Relaxed point defects in Li5As4 (C2/m)

Each is one defect in a periodic cell, named by the atoms that it adds and removes. Nearby atoms may have rearranged, and its site needn't be the most stable one. Unless it was free, the lattice is the bulk crystal's, which may come from another functional.

One interstitial O atom (As32Li40O), relaxed in PBEsol with the lattice free:
73
Lattice="2.896 -8.1732 -8.4413 -11.8697 0.0388 8.4597 -18.0452 0.1088 -0.027" pbc="T T T"
Li -14.376 -7.931 -8.253
Li -8.686 -8.066 -7.312
Li -6.486 -8.074 -5.307
Li -15.483 -7.983 -5.334
Li -1.985 -6.189 -5.287
Li -11.029 -6.064 -5.277
As -8.365 -6.081 -5.205
As -17.4 -5.967 -5.216
As -15.76 -5.996 -3.371
As -6.775 -5.953 -3.328
As -11.308 -4.052 -3.335
Li -8.674 -3.943 -3.254
Li -17.616 -8.05 -3.199
Li -13.125 -6.121 -3.159
As -2.228 -4.165 -3.235
Li -17.615 -3.93 -3.186
Li -8.564 -8.105 -3.122
Li -4.095 -6.2 -3.114
Li -24.296 -7.869 -1.499
As -8.338 -5.952 -1.476
As -17.163 -6.039 -1.375
Li -15.344 -4.101 -1.366
As -8.174 -1.962 -1.366
Li -15.325 -8.072 -1.321
Li -10.913 -6.124 -1.284
As -3.656 -4.111 -1.263
As -12.656 -4.029 -1.309
Li -6.397 -3.983 -1.285
Li -1.746 -1.982 -1.258
As -16.996 -1.918 -1.31
Li -19.9 -6.046 -1.229
Li -10.928 -1.95 -1.246
Li -13.931 -2.01 -0.251
Li -22.852 -6.086 -0.086
Li -9.215 -3.989 -0.148
Li -17.902 -8.067 0.009
Li -17.95 -3.962 -0.041
Li -4.47 -2.038 0.02
Li -13.434 -6.083 0.056
O -24.37 -7.231 0.321
Li -25.228 -5.745 1.131
Li -2.561 0.006 1.176
Li -16.116 -6.087 1.26
As -9.846 -6.063 1.265
As -18.798 -6.009 1.283
As -14.355 -4.071 1.344
Li -20.645 -3.999 1.268
Li -11.692 -3.959 1.309
As -23.325 -3.945 1.335
Li -7.139 -2.057 1.259
As -9.829 -1.956 1.299
As -18.773 -1.863 1.253
As -5.365 0.003 1.302
As -14.265 -0.051 1.423
Li -16.161 -2.147 1.609
Li -9.379 -3.996 3.095
Li -18.379 -3.943 3.13
Li -22.875 -1.939 3.108
As -20.204 -1.893 3.237
As -24.804 -3.953 3.286
As -11.273 -1.927 3.261
As -6.748 -0.03 3.306
As -15.735 -4.193 3.362
Li -13.866 -2.23 3.378
As -15.715 -0.087 3.369
As -9.59 -1.965 5.08
As -18.613 -1.899 5.124
As -23.149 0.065 5.107
Li -24.994 -1.959 5.22
As -14.085 0.033 5.196
Li -15.983 -2.084 5.373
As -15.553 0.028 7.142
As -24.532 0.064 7.11
